Relaxed point defects in LaPZn2N4 (P3121)

Each is one defect in a periodic cell, named by the atoms that it adds and removes. Nearby atoms may have rearranged, and its site needn't be the most stable one. Unless it was free, the lattice is the bulk crystal's, which may come from another functional.

P in place of one La atom (La11N48P13Zn24, charge +3, atomic moments summing to 0.8 μB), loosely relaxed in r2SCAN:
96
Lattice="10.2719 0 0 5.136 8.8957 0 0 0 12.6761" pbc="T T T"
La 9.192 6.986 0.017
N 4.049 2.157 0.748
N 6.598 6.605 0.805
N 11.746 6.564 0.783
N 9.544 2.008 0.875
Zn 4.415 4.125 1.084
Zn 9.604 4.072 1.1
Zn 12.085 8.529 1.077
Zn 7.045 8.482 1.385
N 6.337 4.112 1.918
N 8.947 8.635 1.945
N 6.088 1.064 2.146
P 4.442 1.239 2.065
N 11.458 4.126 2.068
P 6.981 5.621 2.072
P 12.128 5.666 2.114
N 13.973 8.585 2.085
P 9.486 1.157 2.245
N 3.495 5.483 2.196
N 8.633 5.484 2.169
N 0.895 0.744 2.913
Zn 2.125 2.744 3.049
Zn 6.995 2.679 3.088
Zn 4.51 7.092 3.083
Zn 9.475 7.242 3.18
N 3.908 2.094 3.373
N 8.87 2.06 3.445
N 6.316 6.297 3.399
N 11.474 6.453 3.42
La 9.835 4.506 4.147
La 4.785 4.432 4.219
La 12.275 8.823 4.175
P 1.098 0.708 4.528
N 1.293 2.231 5.008
N 6.34 2.45 5.017
N 14.037 6.909 4.97
N 9.009 6.809 5.073
Zn 7.111 6.366 5.162
Zn 4.403 1.651 5.26
Zn 12.194 6.142 5.311
Zn 9.222 1.862 5.36
N 6.052 8.425 5.622
N 3.488 3.355 6.244
N 8.582 3.472 6.218
P 14.592 7.776 6.203
P 6.937 3.283 6.32
N 11.403 4.614 6.319
N 11.238 7.762 6.288
N 8.759 0.326 6.4
P 1.883 3.181 6.422
N 6.311 4.825 6.372
P 9.591 7.626 6.375
N 3.835 0.243 6.5
Zn 1.959 0.305 7.309
Zn 6.896 0.366 7.347
Zn 4.468 4.836 7.288
Zn 9.547 4.759 7.327
N 4.417 6.915 7.561
N 1.466 2.236 7.657
N 6.602 2.354 7.652
N 9.217 6.714 7.699
La 4.111 1.922 8.454
La 9.191 1.855 8.496
La 6.733 6.24 8.53
La 11.748 6.329 8.468
N 5.015 4.346 9.206
N 10.138 4.305 9.234
N 7.556 8.722 9.237
N 12.71 8.75 9.218
Zn 11.657 3.006 9.542
Zn 14.274 7.502 9.526
Zn 6.543 3.046 9.579
Zn 9.108 7.498 9.602
N 13.325 5.803 10.413
N 5.632 1.332 10.461
N 10.753 1.329 10.457
P 4.021 4.464 10.523
N 8.203 5.766 10.517
N 3.066 3.106 10.584
P 9.169 4.42 10.577
N 10.773 7.542 10.646
P 6.572 8.877 10.579
P 11.741 8.883 10.554
N 8.204 3.077 10.676
N 5.619 7.536 10.661
Zn 3.963 1.364 11.529
Zn 11.674 5.862 11.547
Zn 9.136 1.381 11.607
Zn 6.525 5.869 11.591
N 2.391 0.148 11.931
N 7.588 0.127 11.88
N 10.179 4.527 11.877
N 4.993 4.573 11.852
La 6.595 2.549 12.64
La 1.589 2.604 12.568
La 4.072 7.008 12.654

P in place of one La atom (La11N48P13Zn24, charge +1, atomic moments summing to 0.7 μB), loosely relaxed in r2SCAN:
96
Lattice="10.2719 0 0 5.136 8.8957 0 0 0 12.6761" pbc="T T T"
La 9.178 7.003 0.037
N 4.049 2.162 0.731
N 6.593 6.609 0.794
N 11.744 6.567 0.785
N 9.537 2.012 0.881
Zn 4.395 4.12 1.089
Zn 9.601 4.071 1.11
Zn 12.088 8.531 1.094
Zn 7.021 8.483 1.448
N 6.325 4.11 1.909
N 8.958 8.637 1.923
N 6.086 1.073 2.145
P 4.436 1.249 2.064
N 11.455 4.129 2.069
P 6.968 5.621 2.069
P 12.121 5.667 2.12
N 13.977 8.589 2.079
N 3.489 5.492 2.189
N 8.621 5.488 2.157
P 9.518 1.158 2.267
N 0.885 0.777 2.871
Zn 2.085 2.722 3.076
Zn 7.002 2.683 3.09
Zn 4.502 7.101 3.092
Zn 9.457 7.272 3.21
N 3.911 2.124 3.358
N 6.314 6.315 3.386
N 11.477 6.46 3.423
N 8.861 2.047 3.455
La 4.791 4.429 4.205
La 9.811 4.524 4.155
La 12.314 8.855 4.199
P 1.4 0.612 4.504
N 11.49 2.219 5.025
N 6.337 2.447 5.016
N 14.041 6.911 4.977
N 9.029 6.777 5.084
Zn 4.385 1.638 5.243
Zn 7.093 6.448 5.163
Zn 12.196 6.148 5.31
Zn 9.364 1.864 5.358
N 6.015 8.347 5.683
N 3.477 3.353 6.233
N 8.593 3.45 6.232
P 14.641 7.8 6.192
P 6.946 3.275 6.313
N 11.403 4.613 6.323
N 11.244 7.758 6.293
N 8.762 0.337 6.389
P 1.865 3.161 6.392
N 6.312 4.816 6.37
P 9.589 7.624 6.372
N 3.866 0.252 6.55
Zn 1.956 0.292 7.293
Zn 6.905 0.363 7.335
Zn 4.461 4.833 7.28
Zn 9.541 4.762 7.322
N 4.404 6.911 7.556
N 1.467 2.234 7.659
N 6.601 2.35 7.65
N 9.222 6.708 7.708
La 4.102 1.903 8.43
La 9.178 1.866 8.475
La 6.735 6.244 8.494
La 11.731 6.336 8.452
N 5.008 4.348 9.205
N 10.136 4.299 9.238
N 7.542 8.716 9.232
N 12.708 8.752 9.221
Zn 11.653 3.001 9.545
Zn 14.269 7.493 9.507
Zn 6.532 3.041 9.573
Zn 9.102 7.494 9.596
N 13.316 5.802 10.417
N 5.627 1.332 10.456
N 10.742 1.33 10.454
P 4.015 4.464 10.522
N 8.197 5.765 10.509
N 3.059 3.109 10.594
P 9.168 4.421 10.578
N 10.767 7.548 10.647
P 6.564 8.877 10.573
P 11.738 8.887 10.555
N 8.196 3.081 10.675
N 5.605 7.537 10.657
Zn 3.957 1.362 11.525
Zn 9.129 1.389 11.613
Zn 6.515 5.878 11.573
Zn 11.658 5.871 11.55
N 4.989 4.578 11.849
N 2.387 0.144 11.918
N 7.582 0.128 11.883
N 10.172 4.529 11.882
La 1.58 2.581 12.592
La 6.595 2.543 12.651
La 4.062 7.011 12.667

P in place of one Zn atom (La12N48P13Zn23, charge +3), loosely relaxed in r2SCAN:
96
Lattice="10.2719 0 0 5.136 8.8957 0 0 0 12.6761" pbc="T T T"
La 6.719 2.624 0.031
La 4.057 7.017 0.045
La 9.222 6.961 0.013
La 11.62 2.626 0.075
N 4.094 2.053 0.54
N 9.16 2.147 0.781
N 11.731 6.591 0.788
N 6.629 6.65 0.776
Zn 4.436 4.147 1.106
Zn 12.088 8.552 1.14
Zn 9.473 4.123 1.179
Zn 7.003 8.568 1.155
P 4.449 1.194 2.046
N 6.312 4.197 2.011
N 11.413 4.182 2.047
N 8.899 8.61 1.986
N 14.007 8.611 2.027
N 0.928 1.082 2.141
N 6.072 1.109 2.14
P 9.542 1.223 2.108
P 6.981 5.718 2.114
P 12.11 5.685 2.118
N 3.486 5.501 2.182
N 8.619 5.536 2.217
Zn 1.911 2.696 3.126
Zn 7.079 2.723 3.13
Zn 4.477 7.147 3.139
Zn 9.645 7.145 3.124
N 3.823 2.104 3.256
N 8.958 2.022 3.426
N 6.367 6.502 3.427
N 11.527 6.493 3.432
La 7.298 0.004 4.24
La 4.738 4.471 4.22
La 7.286 8.873 4.236
La 9.874 4.456 4.254
N 6.377 2.426 5.006
N 11.532 2.391 5.029
N 8.942 6.855 5.003
N 14.077 6.854 5.045
Zn 4.494 1.758 5.242
Zn 9.636 1.743 5.333
Zn 7.069 6.185 5.333
Zn 12.198 6.195 5.337
N 3.516 3.372 6.225
N 11.198 7.817 6.248
P 1.872 3.209 6.333
P 6.979 3.208 6.335
N 8.629 3.362 6.271
P 9.555 7.65 6.313
N 6.056 7.823 6.252
N 3.737 0.275 6.351
N 8.862 0.27 6.443
N 6.309 4.721 6.443
N 11.45 4.709 6.424
P 14.681 7.66 6.355
Zn 1.817 0.339 7.293
Zn 6.944 0.31 7.344
Zn 4.387 4.782 7.331
Zn 9.539 4.768 7.343
N 9.167 6.739 7.642
N 1.537 2.299 7.679
N 6.594 2.278 7.657
N 4.044 6.758 7.707
La 4.093 1.827 8.336
La 9.184 1.88 8.418
La 11.751 6.304 8.441
La 6.627 6.355 8.419
N 4.96 4.23 9.245
N 7.591 8.779 9.188
N 10.161 4.306 9.262
N 12.562 8.818 9.31
Zn 6.567 3.131 9.493
Zn 9.083 7.429 9.547
Zn 11.663 2.989 9.57
Zn 14.201 7.496 9.607
N 8.166 5.76 10.448
P 1.495 0.069 10.486
N 10.786 1.38 10.501
N 13.295 5.636 10.495
N 8.167 3.069 10.613
P 4.095 4.396 10.614
P 9.139 4.426 10.555
N 10.712 7.471 10.691
N 5.668 7.641 10.725
P 11.623 8.819 10.665
N 5.286 1.251 10.766
N 3.208 2.892 10.824
Zn 9.064 1.378 11.517
P 3.881 1.551 11.62
Zn 11.656 5.801 11.584
Zn 6.538 5.911 11.555
N 2.675 0.381 11.771
N 7.503 0.149 11.918
N 10.087 4.54 11.91
N 5.072 4.576 11.902

P in place of one Zn atom (La12N48P13Zn23, charge +2, atomic moments summing to 0.5 μB), loosely relaxed in r2SCAN:
96
Lattice="10.2719 0 0 5.136 8.8957 0 0 0 12.6761" pbc="T T T"
La 6.739 2.621 0.026
La 11.628 2.644 0.014
La 4.067 7.018 0.046
La 9.232 6.966 0.007
N 4.115 2.047 0.58
N 9.169 2.146 0.769
N 11.731 6.6 0.792
N 6.636 6.659 0.788
Zn 4.451 4.144 1.126
Zn 7.013 8.577 1.143
Zn 12.107 8.557 1.142
Zn 9.484 4.123 1.16
N 6.322 4.194 2.022
N 11.417 4.186 2.021
N 8.904 8.607 1.995
N 14.016 8.611 2.032
N 0.935 1.086 2.121
P 4.458 1.188 2.067
P 9.549 1.225 2.098
P 6.986 5.717 2.118
P 12.11 5.687 2.117
N 6.08 1.094 2.159
N 3.486 5.5 2.19
N 8.625 5.532 2.208
Zn 1.918 2.695 3.081
Zn 7.073 2.709 3.134
Zn 4.478 7.142 3.145
Zn 9.641 7.138 3.128
N 3.826 2.094 3.273
N 8.956 2.023 3.412
N 6.369 6.497 3.432
N 11.523 6.488 3.433
La 9.87 4.438 4.243
La 4.728 4.461 4.242
La 7.283 8.876 4.231
La 12.429 8.89 4.256
N 6.359 2.414 5.008
N 11.517 2.391 4.964
N 14.068 6.836 5.05
N 8.933 6.857 5.004
Zn 4.482 1.75 5.27
Zn 9.635 1.724 5.321
Zn 7.064 6.172 5.337
Zn 12.183 6.189 5.348
N 3.479 3.357 6.223
N 8.612 3.351 6.242
N 6.049 7.801 6.247
N 11.19 7.811 6.245
P 6.966 3.195 6.335
P 12.101 3.185 6.294
P 9.548 7.65 6.319
N 3.724 0.271 6.361
N 8.854 0.257 6.434
N 6.29 4.706 6.441
N 11.408 4.687 6.388
P 14.675 7.647 6.356
Zn 1.812 0.315 7.288
Zn 9.483 4.778 7.319
Zn 6.92 0.292 7.374
Zn 4.339 4.766 7.377
N 1.414 2.235 7.583
N 9.142 6.738 7.638
N 6.582 2.272 7.66
N 4.047 6.755 7.716
La 4.032 1.889 8.39
La 9.188 1.885 8.415
La 6.611 6.35 8.426
La 11.769 6.228 8.463
N 10.072 4.305 9.218
N 7.601 8.786 9.187
N 5.006 4.271 9.283
N 12.578 8.813 9.317
Zn 11.706 3.112 9.425
Zn 6.589 3.153 9.471
Zn 9.099 7.435 9.536
Zn 14.201 7.504 9.616
P 1.509 0.106 10.483
N 10.825 1.438 10.472
P 9.115 4.431 10.545
N 8.159 5.778 10.463
N 8.151 3.072 10.638
N 13.355 5.677 10.582
P 4.128 4.405 10.652
N 10.726 7.46 10.696
N 5.676 7.683 10.738
P 11.639 8.809 10.669
N 5.309 1.224 10.797
N 3.283 2.895 10.888
Zn 9.088 1.381 11.5
P 3.921 1.556 11.649
Zn 11.665 5.801 11.587
Zn 6.545 5.938 11.568
N 2.689 0.397 11.778
N 7.528 0.141 11.921
N 10.089 4.55 11.886
N 5.114 4.585 11.938

One Zn vacancy (La27N108P27Zn53, charge -2), relaxed in r2SCAN:
215
Lattice="-15.4079 0 0 -7.7039 -13.3436 0 -7.7039 4.4479 12.6761" pbc="T T T"
La -21.632 -10.781 0.008
La -16.498 -10.792 0.006
La -11.348 -1.873 0.012
N -19.065 -11.17 0.804
N -13.928 -11.177 0.793
N -8.795 -11.177 0.792
N -6.257 -6.756 0.808
N -16.501 -6.722 0.793
N -11.366 -6.726 0.795
N -13.931 -2.288 0.8
N -8.813 -2.296 0.812
N -3.676 -2.245 0.89
Zn -18.709 -9.182 1.096
Zn -13.582 -9.212 1.115
Zn -8.442 -9.212 1.113
Zn -16.134 -4.762 1.116
Zn -11.002 -4.76 1.113
Zn -8.318 -0.372 1.064
Zn -13.614 -0.339 1.109
Zn -5.949 -4.796 1.153
Zn -3.306 -0.292 1.151
N -21.935 -9.175 2.036
N -16.802 -9.155 2.024
N -11.669 -9.151 2.035
N -14.234 -4.711 2.032
N -9.101 -4.716 2.036
N -16.81 -0.256 2.02
N -11.667 -0.262 2.032
N -6.494 -0.266 2.025
P -23.829 -12.101 2.112
P -18.675 -12.103 2.116
P -13.547 -12.096 2.115
P -21.261 -7.663 2.12
P -16.128 -7.645 2.111
P -10.988 -7.645 2.116
N -19.398 -4.704 2.054
P -13.556 -3.2 2.114
P -8.416 -3.201 2.123
N -22.182 -12.268 2.201
N -17.026 -12.286 2.172
N -11.902 -12.235 2.218
N -19.618 -7.816 2.204
N -14.48 -7.814 2.202
N -9.343 -7.819 2.202
N -17.059 -3.393 2.215
N -11.909 -3.374 2.211
P -18.71 -3.191 2.157
N -6.784 -3.395 2.263
Zn -21.157 -10.649 3.109
Zn -16.051 -10.646 3.103
Zn -10.899 -10.633 3.118
Zn -18.621 -6.197 3.107
Zn -13.474 -6.189 3.113
Zn -8.336 -6.193 3.115
Zn -5.763 -1.755 3.086
Zn -16.036 -1.748 3.053
Zn -10.902 -1.736 3.113
N -24.43 -11.307 3.434
N -19.277 -11.321 3.448
N -14.168 -11.305 3.431
N -21.871 -6.88 3.444
N -16.735 -6.859 3.432
N -11.592 -6.853 3.435
N -14.164 -2.416 3.437
N -9.036 -2.418 3.446
N -19.304 -2.446 3.508
La -23.498 -8.9 4.223
La -18.376 -8.905 4.229
La -13.237 -8.892 4.224
La -20.934 -4.435 4.238
La -15.807 -4.435 4.222
La -10.663 -4.437 4.225
La -18.364 -0.008 4.228
La -13.221 0.009 4.232
La -8.098 -0.003 4.201
N -21.864 -10.919 5.012
N -16.731 -10.922 5.014
N -11.599 -10.92 5.021
N -19.299 -6.478 5.026
N -14.162 -6.477 5.021
N -9.027 -6.475 5.022
N -16.722 -2.022 5.005
N -11.601 -2.016 5.022
N -6.463 -2.021 5.018
Zn -21.177 -7.15 5.347
Zn -16.046 -7.143 5.337
Zn -10.907 -7.141 5.343
Zn -13.479 -2.691 5.347
Zn -8.34 -2.691 5.346
Zn -16.038 1.748 5.344
Zn -5.773 1.749 5.336
Zn -18.592 -2.705 5.375
Zn -10.906 1.763 5.418
N -24.757 -9.966 6.245
N -14.473 -9.957 6.241
P -21.268 -10.141 6.346
P -16.119 -10.131 6.33
P -10.993 -10.132 6.339
N -19.628 -9.962 6.263
P -18.694 -5.695 6.347
P -13.559 -5.684 6.34
P -8.426 -5.684 6.343
N -22.186 -5.525 6.266
N -17.048 -5.521 6.253
N -11.913 -5.514 6.252
P -16.126 -1.238 6.332
P -10.995 -1.231 6.348
P -5.854 -1.238 6.335
N -19.614 -1.07 6.259
N -14.481 -1.066 6.263
N -9.348 -1.064 6.253
N -21.949 -8.626 6.43
N -16.803 -8.624 6.416
N -11.668 -8.62 6.426
N -14.239 -4.176 6.424
N -9.1 -4.174 6.424
N -16.811 0.27 6.42
N -6.527 0.273 6.421
N -19.365 -4.184 6.45
N -11.675 0.27 6.456
Zn -23.867 -8.559 7.325
Zn -13.579 -8.568 7.342
Zn -21.287 -4.123 7.34
Zn -16.149 -4.121 7.338
Zn -11.014 -4.117 7.34
Zn -18.724 0.334 7.337
Zn -8.449 0.341 7.329
Zn -18.711 -8.6 7.356
Zn -13.564 0.339 7.355
N -16.523 -2.161 7.645
N -13.989 2.283 7.646
N -8.783 2.3 7.648
N -24.223 -6.597 7.662
N -19.071 -6.612 7.665
N -13.935 -6.601 7.663
N -21.633 -2.162 7.654
N -11.369 -2.162 7.66
N -19.079 2.298 7.663
La -21.631 -7.012 8.458
La -16.501 -7.011 8.455
La -11.365 -7.003 8.459
La -19.073 -2.561 8.453
La -13.938 -2.549 8.461
La -8.788 -2.549 8.454
La -16.504 1.88 8.461
La -6.223 1.876 8.461
La -11.379 1.846 8.693
N -23.303 -9.007 9.222
N -12.983 -9.007 9.249
N -20.697 -4.553 9.246
N -15.558 -4.565 9.244
N -10.431 -4.57 9.243
N -7.81 -0.16 9.213
N -18.14 -0.121 9.241
N -18.082 -8.966 9.261
N -13.009 -0.164 9.269
Zn -16.632 -1.422 9.549
Zn -8.868 3.046 9.528
Zn -14.082 3.07 9.523
Zn -24.315 -5.852 9.572
Zn -14.042 -5.857 9.573
Zn -19.168 -5.832 9.56
Zn -21.722 -1.43 9.565
Zn -11.468 -1.416 9.562
Zn -19.178 3.034 9.58
N -14.947 1.334 10.445
N -9.722 1.363 10.398
P -19.13 -8.832 10.538
N -25.232 -7.537 10.477
N -20.062 -7.459 10.478
N -14.942 -7.538 10.486
N -22.65 -3.093 10.485
N -17.521 -3.108 10.478
N -12.379 -3.092 10.479
P -8.816 0.026 10.516
N -20.088 1.352 10.491
N -12.428 3.23 10.532
P -24.256 -8.876 10.561
P -13.974 -8.883 10.571
N -22.65 -5.775 10.644
N -17.505 -5.784 10.646
P -21.685 -4.434 10.566
P -16.543 -4.443 10.565
P -11.41 -4.431 10.57
N -14.986 -1.372 10.612
N -9.795 -1.324 10.611
P -19.112 0.016 10.573
P -14.004 -0.029 10.592
N -7.235 3.127 10.647
N -12.381 -5.774 10.657
N -20.074 -1.333 10.661
N -17.515 3.123 10.663
Zn -26.88 -7.459 11.573
Zn -21.729 -7.468 11.562
Zn -16.609 -7.494 11.569
Zn -24.328 -2.999 11.562
Zn -19.174 -3.016 11.568
Zn -14.033 -3.019 11.57
Zn -21.774 1.471 11.588
Zn -16.554 1.464 11.598
N -28.398 -8.751 11.892
N -23.256 -8.728 11.856
N -18.181 -8.732 11.894
N -25.827 -4.304 11.88
N -20.699 -4.304 11.887
N -15.559 -4.311 11.885
N -23.257 0.116 11.866
N -18.115 0.149 11.884
N -13.108 0.058 11.938
La -13.593 2.429 12.534
La -11.378 -1.74 12.645
La -9.053 2.444 12.551
La -19.059 -6.315 12.673
La -21.638 -1.867 12.67
La -16.492 -1.864 12.667
